Relaxed structures from a DFT study of these cases:
- N on O's site with added H near the interface of amorphous HfO2 on amorphous InGaZn4O7
- N on O's site near the interface of amorphous HfO2 on amorphous InGaZn4O7

They can include metastable forms and reference structures, such as a clean host or a free molecule. Learned potentials proposed many of the starting structures, and made any amorphous part.

A periodic cell (Ga11HHf40In11NO156Zn44, charge +1, net moment 1 μB), relaxed in r2SCAN:
264
Lattice="11 0 0 0 11 0 0 0 26.5684" pbc="T T T"
O 4.39 8.619 0.144
O 10.95 7.118 0.551
O 2.953 6.474 0.664
In 1.477 2.511 0.849
O 6.777 8.969 0.91
O 9.717 9.498 0.868
Zn 0.156 10.784 1.049
Zn 7.342 7.11 1.109
O 6.177 5.549 1.31
Zn 5.91 1.795 1.429
O 1.291 4.472 1.478
Zn 2.86 8.364 1.456
O 1.867 9.967 1.463
O 5.177 10.98 1.527
In 7.99 10.514 1.581
O 10.868 1.566 2.021
Zn 4.431 6.015 1.968
Zn 3.331 0.053 2.147
Zn 10.172 7.931 2.172
O 7.807 1.442 2.31
O 2.635 1.854 2.472
Zn 5.54 9.138 2.5
O 5.426 3.234 2.603
O 8.923 4.125 2.654
Zn 6.951 4.368 2.668
Ga 9.311 2.359 2.761
O 8.431 7.254 2.776
O 4.242 7.798 2.874
Zn 1.478 5.174 3.219
O 3.459 5.414 3.607
O 0.123 6.509 3.645
O 7.051 9.954 3.575
Zn 0.994 1.832 3.712
In 3.738 3.21 3.727
O 10.263 9.175 3.902
O 3.993 10.57 4.003
In 9.069 5.705 4.103
Zn 5.789 0.231 4.37
O 1.725 3.518 4.437
Zn 8.21 8.673 4.424
O 9.966 1.874 4.503
O 7.119 4.88 4.599
Ga 3.624 7.043 4.596
O 2.194 8.349 4.563
Zn 10.139 10.938 4.707
Ga 0.408 7.958 4.758
O 5.022 2.047 5.03
O 1.278 0.294 5.088
Ga 2.741 10.025 5.161
Zn 6.36 3.358 5.395
O 8.288 7.196 5.658
O 5.056 7.383 5.705
Zn 1.063 4.681 5.909
O 10.066 4.958 5.854
Zn 9.58 3.064 6.078
Zn 6.542 6.149 6.052
O 8.906 10.397 6.105
O 2.393 6.089 6.249
O 6.008 10.84 6.38
Ga 1.192 1.343 6.636
O 0.101 7.939 6.568
O 7.78 2.413 6.703
Zn 5.37 8.982 6.732
Zn 4.685 1.305 6.772
O 5.387 4.511 6.83
Ga 7.691 0.493 6.926
O 0.465 2.984 6.92
O 3.283 9.483 6.883
In 9.487 6.573 7.304
O 2.862 1.128 7.409
Zn 3.737 5.283 7.435
Zn 10.195 9.559 7.361
Zn 1.998 7.658 7.531
O 0.131 0.276 7.71
O 7.669 5.526 7.959
In 6.672 3.635 8.305
O 6.361 8.342 8.343
O 5.258 2.043 8.502
Ga 2.649 10.441 8.463
O 7.692 0.267 8.742
Zn 0.667 3.892 8.7
O 10.717 5.585 8.724
O 2.632 4.136 8.829
O 3.511 6.9 8.806
O 9.404 8.389 8.755
O 1.471 9.053 8.865
Zn 3.291 2.333 9.167
Ga 0.231 0.93 9.438
Zn 4.639 8.358 9.426
Zn 5.746 0.53 9.6
In 6.751 6.46 9.576
O 4.197 10.245 9.581
O 2.028 0.751 9.832
O 10.696 2.612 9.802
In 7.704 9.347 9.797
O 5.352 4.91 9.974
O 7.412 3.117 10.331
In 10.93 8.948 10.31
Zn 8.283 1.34 10.426
In 3.309 5.525 10.39
Ga 10.256 5.916 10.441
O 10.081 10.895 10.385
O 8.412 6.119 10.888
O 6.029 7.973 10.852
O 4.069 2.019 11
Zn 5.534 3.274 11.044
O 0.456 7.121 11.144
O 6.898 10.991 11.102
O 8.913 8.877 11.51
In 3.317 10.953 11.513
Zn 8.387 4.25 11.635
O 10.39 4.556 11.713
Zn 10.778 2.643 11.756
O 2.381 4.527 11.95
O 1.562 9.794 11.935
O 3.664 6.893 12.105
Zn 2.014 7.953 12.19
Zn 9.395 10.64 12.25
O 9.088 1.624 12.316
Zn 2.769 2.648 12.377
Zn 8.264 7.4 12.555
Ga 5.142 7.934 12.556
O 4.713 9.736 12.591
O 1.008 1.843 12.966
Zn 6.388 10.787 12.973
O 5.436 3.696 13.05
Zn 0.183 5.61 13.138
H 6.167 3.054 13.21
O 6.499 6.981 13.414
O 3.631 0.922 13.483
O 8.158 4.104 13.568
Zn 2.965 5.329 13.599
Zn 1.044 10.883 13.689
O 1.403 7.046 13.799
Ga 8.346 2.272 13.946
O 9.549 6.677 13.9
O 10.197 9.983 13.88
N 6.561 1.52 13.961
Zn 6.458 5.105 14.006
O 2.922 3.286 14.332
O 7.185 9.509 14.266
Zn 10.757 8.159 14.388
Zn 4.031 10.219 14.559
O 10.87 4.285 14.669
Hf 4.647 2.175 14.814
O 4.505 8.219 14.755
O 2.136 9.678 14.875
Hf 1.093 2.706 14.958
O 9.425 1.564 15.255
Hf 9.239 5.261 15.429
Hf 8.74 10.305 15.377
O 3.071 5.774 15.464
Hf 2.575 7.738 15.509
Hf 6.49 7.861 15.546
O 1.061 0.863 15.58
O 7.242 5.905 15.635
O 5.067 3.782 16.017
O 4.662 0.648 16.09
O 8.478 8.346 16.131
O 0.633 7.9 16.183
O 8.175 3.748 16.25
O 7.481 0.504 16.447
O 10.265 9.998 16.607
O 1.83 3.315 16.776
Hf 1.318 10.321 16.898
O 5.343 6.581 17.029
O 5.889 9.11 17.032
Hf 3.357 4.657 17.147
O 9.797 6.038 17.179
O 2.895 8.826 17.233
Hf 8.708 2.043 17.275
Hf 6.578 4.722 17.407
Hf 10.104 8.05 17.51
Hf 5.847 0.076 17.69
O 1.958 0.738 18.095
O 10.223 3.519 18.084
Hf 4.468 7.928 18.231
O 10.186 1.03 18.28
O 2.956 6.269 18.314
O 7.235 2.917 18.365
Hf 0.901 2.338 18.517
O 4.865 4.271 18.498
O 0.313 9.438 18.669
O 7.652 5.821 18.751
O 7.56 0.38 18.916
O 8.728 8.701 18.917
O 4.761 9.886 18.996
O 5.094 1.496 19.21
O 2.308 3.838 19.188
Hf 9.528 5.108 19.214
O 0.295 6.901 19.332
Hf 9.39 10.619 19.582
O 5.63 7.427 19.85
Hf 4.173 3.241 20.102
Hf 1.827 5.694 20.103
Hf 7.204 2.015 20.339
Hf 7.654 7.719 20.315
O 8.635 3.661 20.415
Hf 1.071 8.784 20.394
O 0.636 2.015 20.517
O 2.762 7.585 20.623
O 2.395 10.33 20.567
Hf 4.352 10.985 20.574
O 10.943 4.691 20.73
O 8.99 1.146 20.836
O 8.977 6.427 20.935
O 5.882 3.433 21.111
O 10.883 10.362 21.071
O 3.333 1.686 21.195
O 3.551 4.991 21.195
O 8.352 9.538 21.281
O 6.181 0.514 21.408
Hf 10.024 2.754 21.579
Hf 4.684 7.402 21.694
Hf 1.581 0.729 21.855
O 4.698 9.466 21.916
O 10.951 8 22.069
O 6.705 8.008 22.171
O 1.397 5.951 22.315
Hf 10.203 5.915 22.487
O 5.739 5.898 22.642
O 7.829 2.534 22.664
Hf 6.587 10.058 22.736
O 10.832 1.168 22.948
Hf 9.885 9.877 22.864
O 1.716 3.252 22.952
Hf 6.535 4.082 22.98
O 1.637 9.73 23.014
O 10.29 3.959 23.206
Hf 2.938 4.678 23.15
O 8.267 5.499 23.438
O 3.56 7.29 23.374
Hf 1.531 7.718 23.475
O 4.616 3.492 23.634
O 8.282 10.899 23.565
O 2.364 0.998 23.793
O 8.832 8.275 23.785
Hf 7.101 7.086 24.106
O 5.722 0.597 24.221
Hf 0.532 2.474 24.5
O 10.946 6.726 24.475
O 6.05 8.896 24.514
Hf 7.749 1.519 24.661
O 10.78 9.68 24.745
Hf 4.061 1.892 24.859
Zn 9.134 4.154 24.909
O 2.445 5.683 24.862
O 7.18 3.59 24.973
Hf 1.845 10.435 25.018
O 9.538 2.104 25.108
O 5.591 6.117 25.255
O 2.14 8.414 25.296
Hf 3.903 7.164 25.485
O 2.396 2.924 25.585
Hf 9.845 8.104 25.649
O 10.978 4.113 25.742
O 3.666 0.037 25.776
O 8.186 7 25.912
O 0.813 0.889 26.05
Hf 5.557 10.186 26.072
O 7.28 0.395 26.317
Zn 5.903 4.405 26.266
O 5.112 2.606 26.383
Hf 1.09 5.642 26.416

A periodic cell (Ga11HHf40In11NO156Zn44, charge +1, net moment 1 μB), relaxed in r2SCAN:
264
Lattice="11 0 0 0 11 0 0 0 26.5684" pbc="T T T"
O 4.393 8.625 0.138
O 10.955 7.119 0.549
O 2.961 6.473 0.656
In 1.481 2.51 0.854
O 6.782 8.968 0.898
O 9.719 9.496 0.867
Zn 0.156 10.786 1.046
Zn 7.346 7.107 1.106
O 6.182 5.548 1.31
Zn 5.907 1.795 1.429
Zn 2.863 8.363 1.449
O 1.871 9.967 1.444
O 1.297 4.473 1.477
O 5.179 10.978 1.527
In 7.991 10.511 1.58
O 10.865 1.565 2.019
Zn 4.429 5.998 1.963
Zn 3.331 0.048 2.148
Zn 10.169 7.922 2.174
O 7.8 1.437 2.312
O 2.632 1.846 2.477
Zn 5.545 9.126 2.486
O 5.402 3.243 2.58
O 8.912 4.116 2.655
Zn 6.938 4.358 2.677
Ga 9.305 2.352 2.765
O 8.428 7.244 2.776
O 4.246 7.79 2.863
Zn 1.474 5.161 3.227
O 3.455 5.406 3.605
O 0.113 6.487 3.649
O 7.053 9.938 3.567
Zn 0.989 1.822 3.716
In 3.738 3.2 3.736
O 10.264 9.154 3.9
O 3.984 10.556 4.002
In 9.056 5.691 4.107
Zn 5.786 0.21 4.36
O 1.722 3.507 4.441
Zn 8.207 8.662 4.434
O 9.96 1.858 4.503
O 7.108 4.855 4.608
Ga 3.63 7.038 4.579
O 2.191 8.33 4.557
Zn 10.138 10.921 4.699
Ga 0.405 7.935 4.762
O 5.029 2.028 5.017
O 1.267 0.274 5.082
Ga 2.735 10.007 5.161
Zn 6.372 3.33 5.429
O 8.276 7.176 5.663
O 5.051 7.354 5.705
Zn 1.044 4.656 5.916
O 10.05 4.932 5.857
Zn 9.559 3.038 6.09
Zn 6.533 6.114 6.069
O 8.896 10.374 6.088
O 2.367 6.067 6.257
O 6.001 10.805 6.366
Ga 1.18 1.313 6.639
O 0.091 7.915 6.57
Zn 4.668 1.265 6.748
O 7.765 2.386 6.711
Zn 5.364 8.953 6.736
O 5.368 4.477 6.843
Ga 7.678 0.469 6.919
O 0.446 2.952 6.921
O 3.279 9.453 6.879
In 9.472 6.537 7.308
Zn 10.171 9.532 7.344
O 2.852 1.092 7.396
Zn 3.715 5.252 7.416
Zn 2.003 7.635 7.526
O 0.135 0.23 7.714
O 7.644 5.486 7.965
In 6.607 3.6 8.361
O 6.347 8.304 8.353
O 5.238 1.982 8.477
Ga 2.654 10.42 8.463
O 7.7 0.221 8.728
Zn 0.663 3.856 8.704
O 10.699 5.545 8.731
O 9.398 8.349 8.743
O 2.627 4.101 8.813
O 3.533 6.861 8.807
O 1.496 9.014 8.877
Zn 3.324 2.318 9.181
Ga 0.236 0.886 9.442
Zn 4.627 8.338 9.44
Zn 5.75 0.515 9.609
In 6.716 6.421 9.577
O 4.196 10.223 9.586
O 2.038 0.74 9.832
O 10.688 2.568 9.8
In 7.699 9.3 9.79
O 5.365 4.833 10.018
O 7.383 3.028 10.337
In 10.926 8.898 10.28
Zn 8.294 1.273 10.413
In 3.322 5.475 10.376
Ga 10.241 5.895 10.443
O 10.085 10.829 10.367
O 8.388 6.08 10.881
O 6.019 7.927 10.871
O 4.095 2.026 11.017
O 6.904 10.924 11.078
O 0.439 7.093 11.152
Zn 5.581 3.294 11.305
Zn 8.402 4.187 11.513
O 8.883 8.798 11.515
In 3.323 10.955 11.517
Zn 10.796 2.61 11.749
O 10.362 4.519 11.709
O 2.311 4.514 11.904
O 1.57 9.793 11.94
O 3.635 6.872 12.099
Zn 1.996 7.95 12.18
Zn 9.398 10.544 12.235
O 9.137 1.535 12.286
Zn 2.76 2.656 12.356
Zn 8.17 7.321 12.569
Ga 5.11 7.918 12.554
O 4.7 9.72 12.593
Zn 6.397 10.724 12.946
O 1.022 1.83 12.971
Zn 0.153 5.592 13.133
O 5.495 3.746 13.197
H 7.09 3.892 13.424
O 3.665 0.944 13.483
O 8.096 3.96 13.467
Zn 2.934 5.338 13.536
O 6.374 6.933 13.493
Zn 1.039 10.883 13.692
O 1.394 7.029 13.791
N 6.606 1.422 13.929
Ga 8.372 2.116 13.906
O 9.512 6.648 13.885
O 10.216 9.954 13.881
O 2.923 3.321 14.305
O 7.236 9.469 14.255
Zn 5.757 5.232 14.436
Zn 10.738 8.12 14.384
O 10.809 4.259 14.648
Zn 4.047 10.279 14.595
Hf 4.751 2.252 14.658
O 4.505 8.298 14.816
O 2.135 9.709 14.89
Hf 1.109 2.731 14.951
O 9.457 1.538 15.259
Hf 9.202 5.276 15.45
O 3.18 5.818 15.397
Hf 8.779 10.286 15.391
Hf 2.577 7.77 15.494
O 1.082 0.901 15.599
O 7.235 5.915 15.648
Hf 6.524 7.9 15.551
O 5.111 3.93 15.936
O 4.754 0.764 16.059
O 8.166 3.74 16.233
O 0.636 7.84 16.168
O 8.509 8.339 16.152
O 7.532 0.481 16.464
O 10.316 9.979 16.6
O 1.823 3.388 16.766
Hf 1.345 10.363 16.915
O 5.351 6.604 17.037
O 5.906 9.145 17.036
Hf 3.366 4.708 17.121
O 9.786 6.03 17.186
O 2.886 8.851 17.233
Hf 8.723 2.046 17.273
Hf 6.604 4.741 17.44
Hf 10.153 8.043 17.53
Hf 5.86 0.123 17.668
O 1.996 0.783 18.105
O 10.217 3.525 18.097
Hf 4.48 7.974 18.214
O 10.212 1.028 18.263
O 2.948 6.293 18.285
O 7.253 2.941 18.369
Hf 0.914 2.371 18.511
O 4.859 4.253 18.451
O 0.35 9.449 18.672
O 7.655 5.853 18.775
O 7.575 0.418 18.919
O 8.754 8.72 18.918
O 4.755 9.932 18.972
O 5.114 1.525 19.216
O 2.311 3.86 19.194
Hf 9.539 5.126 19.226
O 0.282 6.904 19.307
Hf 9.397 10.64 19.581
O 5.632 7.462 19.838
Hf 4.176 3.254 20.091
Hf 1.827 5.71 20.098
Hf 7.212 2.035 20.349
Hf 7.664 7.738 20.306
O 8.641 3.688 20.43
Hf 1.088 8.812 20.405
O 0.647 2.035 20.51
Hf 4.364 0.007 20.566
O 2.765 7.599 20.61
O 2.405 10.352 20.571
O 10.955 4.708 20.729
O 9.005 1.169 20.834
O 8.987 6.45 20.94
O 5.883 3.463 21.1
O 10.89 10.383 21.072
O 3.343 1.708 21.19
O 3.558 5.014 21.182
O 8.357 9.558 21.278
O 6.189 0.53 21.408
Hf 10.04 2.773 21.577
Hf 4.691 7.415 21.684
Hf 1.589 0.752 21.856
O 4.707 9.48 21.902
O 10.958 8.014 22.065
O 6.713 8.02 22.164
O 1.403 5.965 22.308
Hf 10.203 5.934 22.496
O 5.74 5.914 22.636
O 7.817 2.541 22.66
Hf 6.591 10.07 22.732
O 10.839 1.187 22.945
O 1.722 3.263 22.95
Hf 9.889 9.888 22.863
Hf 6.537 4.097 22.978
O 1.645 9.74 23.011
Hf 2.943 4.693 23.139
O 10.294 3.974 23.205
O 8.267 5.509 23.434
O 3.565 7.305 23.367
Hf 1.536 7.729 23.475
O 4.618 3.505 23.63
O 8.287 10.909 23.564
O 2.367 1.009 23.793
O 8.839 8.282 23.78
Hf 7.105 7.098 24.101
O 5.726 0.604 24.217
Hf 0.537 2.485 24.502
O 10.949 6.734 24.47
O 6.052 8.904 24.507
Hf 7.749 1.528 24.66
O 10.785 9.687 24.742
Hf 4.064 1.903 24.856
Zn 9.137 4.163 24.909
O 2.447 5.693 24.853
O 7.187 3.601 24.97
Hf 1.851 10.443 25.02
O 9.541 2.112 25.101
O 5.598 6.123 25.25
O 2.144 8.421 25.295
Hf 3.91 7.169 25.478
O 2.4 2.931 25.59
Hf 9.849 8.111 25.65
O 10.98 4.122 25.74
O 3.671 0.046 25.772
O 8.191 7.006 25.906
O 0.814 0.896 26.048
Hf 5.56 10.192 26.068
O 7.284 0.399 26.314
Zn 5.912 4.41 26.267
O 5.125 2.607 26.374
Hf 1.098 5.644 26.416

A periodic cell (Ga11HHf40In11NO156Zn44, charge +2), relaxed in r2SCAN:
264
Lattice="11 0 0 0 11 0 0 0 26.5684" pbc="T T T"
O 4.359 8.624 0.145
O 10.934 7.106 0.535
O 2.935 6.478 0.678
In 1.495 2.489 0.852
O 6.764 8.97 0.918
O 9.733 9.486 0.882
Zn 7.326 7.114 1.1
Zn 0.191 10.758 1.072
O 6.192 5.539 1.317
Zn 5.925 1.803 1.401
O 1.292 4.45 1.489
Zn 2.859 8.357 1.469
In 8.001 10.515 1.543
O 5.188 10.993 1.504
O 1.853 9.937 1.639
Zn 4.438 6.01 1.943
O 10.896 1.552 2.033
Zn 3.357 0.054 2.142
Zn 10.2 7.922 2.162
O 7.823 1.432 2.302
O 2.668 1.849 2.473
Zn 5.541 9.185 2.517
O 5.465 3.225 2.605
O 8.949 4.106 2.66
Zn 6.975 4.372 2.683
Ga 9.333 2.338 2.751
O 8.463 7.217 2.764
O 4.29 7.788 2.87
Zn 1.53 5.161 3.222
O 3.503 5.406 3.616
O 0.173 6.513 3.636
O 7.122 9.951 3.58
Zn 1.026 1.8 3.713
In 3.783 3.192 3.728
O 10.277 9.166 3.961
O 4.124 10.54 3.966
In 9.129 5.671 4.096
Zn 8.21 8.569 4.322
Zn 5.902 0.255 4.386
O 1.768 3.49 4.447
O 9.977 1.841 4.503
O 7.175 4.871 4.628
Ga 3.73 7.046 4.572
O 2.278 8.332 4.644
Ga 0.477 7.957 4.747
Zn 10.084 10.924 4.721
O 5.1 2.036 5.03
O 1.381 0.294 5.085
Ga 2.849 10.039 5.118
Zn 6.409 3.362 5.437
O 8.364 7.188 5.655
O 5.132 7.39 5.724
Zn 1.114 4.628 5.92
O 10.123 4.919 5.852
Zn 9.623 3.026 6.075
Zn 6.605 6.144 6.091
O 2.451 6.016 6.275
O 9.036 10.517 6.317
O 6.149 10.857 6.418
Ga 1.297 1.316 6.634
O 0.199 7.876 6.567
Zn 5.48 9.002 6.734
Zn 4.781 1.287 6.771
O 7.852 2.441 6.793
O 3.499 9.62 6.827
O 0.484 2.911 6.938
O 5.437 4.503 6.858
Ga 7.746 0.565 7.064
In 9.549 6.511 7.283
Zn 10.371 9.507 7.286
O 2.963 1.221 7.442
Zn 3.78 5.218 7.47
Zn 2.143 7.552 7.473
O 0.424 0.113 7.756
O 7.658 5.621 7.987
In 6.701 3.688 8.371
O 6.459 8.366 8.395
Ga 2.849 10.501 8.41
O 5.366 2.057 8.465
Zn 0.67 3.82 8.708
O 10.743 5.519 8.728
O 3.683 6.774 8.847
O 9.686 8.312 8.771
O 1.898 8.936 8.819
O 2.625 4.109 8.86
O 7.722 0.315 8.956
Zn 3.436 2.378 9.159
Zn 4.633 8.382 9.448
Ga 0.35 0.824 9.459
In 8 9.285 9.508
In 6.672 6.441 9.644
O 4.38 10.31 9.583
Zn 5.796 0.721 9.772
O 10.662 2.463 9.777
O 2.123 0.672 9.864
Zn 8.613 1.621 10.245
O 7.617 3.26 10.228
O 5.419 4.776 10.178
In 0.387 8.934 10.172
O 10.215 10.641 10.307
Ga 10.281 5.973 10.411
In 3.377 5.405 10.461
O 4.167 2.013 10.949
O 8.455 6.27 10.863
O 5.793 7.808 10.915
O 0.43 7.169 11.179
O 6.848 0.664 11.532
Zn 5.696 3.259 11.461
In 3.411 10.935 11.507
Zn 8.411 4.383 11.599
O 8.242 9.169 11.592
Zn 10.954 2.727 11.746
O 10.415 4.584 11.661
O 1.666 9.723 11.896
O 2.325 4.408 11.989
O 9.318 1.602 12.12
Zn 9.521 10.629 12.144
O 3.564 6.708 12.24
Zn 2.814 2.561 12.347
Zn 2.008 7.884 12.305
N 6.609 1.724 12.53
Zn 8.223 7.399 12.531
Zn 6.651 9.95 12.504
O 4.726 9.641 12.552
Ga 4.998 7.782 12.663
H 5.753 1.371 12.976
O 1.067 1.761 12.964
Zn 0.223 5.561 13.162
O 3.851 0.987 13.401
O 5.078 3.849 13.363
O 6.498 6.986 13.44
O 8.088 4.074 13.483
Ga 8.282 2.217 13.56
Zn 3.23 5.122 13.627
Zn 1.019 10.813 13.682
O 9.476 6.638 13.843
O 10.143 9.919 13.805
O 1.277 7.067 13.864
Zn 6.403 5.061 13.979
O 7.061 9.594 14.334
O 2.749 3.189 14.447
Zn 10.636 8.113 14.423
O 10.742 4.225 14.606
Zn 4.13 10.266 14.567
O 4.456 8.155 14.688
Hf 4.493 2.401 14.83
O 2.197 9.723 14.843
O 9.176 1.5 14.995
Hf 0.919 2.645 14.989
Hf 8.679 10.357 15.337
Hf 9.139 5.235 15.393
O 2.989 5.739 15.485
Hf 2.526 7.716 15.477
O 0.844 0.796 15.554
O 7.152 5.867 15.626
Hf 6.447 7.844 15.564
O 4.721 0.726 15.985
O 8.425 8.311 16.07
O 8.072 3.735 16.23
O 4.925 3.8 16.179
O 0.59 8.006 16.19
O 7.439 0.508 16.471
O 10.145 10.007 16.612
O 1.673 3.299 16.777
Hf 1.228 10.275 16.872
O 5.319 6.627 17.038
O 5.802 9.145 16.994
O 9.749 6.03 17.107
Hf 3.224 4.661 17.227
O 2.846 8.817 17.196
Hf 8.58 2.072 17.272
Hf 6.495 4.764 17.442
Hf 10.016 8.037 17.493
Hf 5.774 0.111 17.663
O 1.855 0.72 18.045
O 10.131 3.527 18.069
Hf 4.411 7.966 18.221
O 10.081 1.048 18.254
O 2.878 6.305 18.337
O 7.156 2.934 18.378
Hf 0.8 2.319 18.507
O 4.793 4.367 18.57
O 7.622 5.857 18.742
O 0.246 9.415 18.651
O 7.47 0.4 18.93
O 8.649 8.706 18.892
O 4.693 9.913 18.975
O 5.01 1.521 19.194
O 2.238 3.852 19.162
Hf 9.498 5.13 19.208
O 0.178 6.844 19.29
Hf 9.304 10.627 19.563
O 5.564 7.442 19.846
Hf 4.116 3.26 20.117
Hf 1.744 5.7 20.124
Hf 7.594 7.718 20.309
Hf 7.149 2.024 20.357
O 8.584 3.675 20.414
Hf 1.01 8.816 20.39
O 0.569 2.022 20.509
O 2.33 10.351 20.542
Hf 4.291 0.002 20.563
O 10.887 4.688 20.742
O 2.666 7.589 20.658
O 8.932 1.15 20.834
O 8.911 6.43 20.948
O 10.811 10.376 21.05
O 5.824 3.439 21.124
O 3.271 1.696 21.192
O 3.473 4.99 21.207
O 8.285 9.542 21.263
O 6.111 0.53 21.412
Hf 9.96 2.765 21.584
Hf 4.627 7.401 21.691
Hf 1.522 0.748 21.847
O 4.638 9.47 21.899
O 10.9 8.001 22.047
O 6.646 8.012 22.169
O 1.333 5.94 22.33
Hf 10.137 5.923 22.5
O 5.686 5.902 22.639
O 7.779 2.538 22.658
Hf 6.525 10.058 22.723
Hf 9.831 9.878 22.847
O 1.646 3.24 22.947
O 10.783 1.165 22.955
Hf 6.48 4.09 22.987
O 1.58 9.735 22.976
O 10.229 3.961 23.217
Hf 2.87 4.665 23.161
O 8.209 5.497 23.449
O 3.512 7.29 23.375
Hf 1.487 7.723 23.452
O 8.226 10.893 23.55
O 4.56 3.495 23.637
O 2.344 0.998 23.771
O 8.795 8.266 23.768
Hf 7.056 7.094 24.104
O 5.673 0.603 24.231
Hf 0.474 2.478 24.508
O 10.908 6.732 24.46
O 6.003 8.901 24.508
Hf 7.712 1.518 24.645
O 10.737 9.683 24.724
Hf 4.025 1.89 24.859
Zn 9.082 4.159 24.921
O 2.41 5.683 24.876
O 7.133 3.581 24.973
Hf 1.803 10.442 24.971
O 9.495 2.099 25.12
O 5.553 6.125 25.264
O 2.105 8.431 25.276
Hf 3.862 7.172 25.479
O 2.344 2.93 25.57
Hf 9.824 8.097 25.632
O 10.926 4.119 25.749
O 3.613 0.035 25.786
O 8.159 7.009 25.903
O 0.796 0.868 26.06
Hf 5.518 10.192 26.068
O 7.252 0.399 26.305
Zn 5.869 4.408 26.269
O 5.056 2.618 26.393
Hf 1.066 5.617 26.429
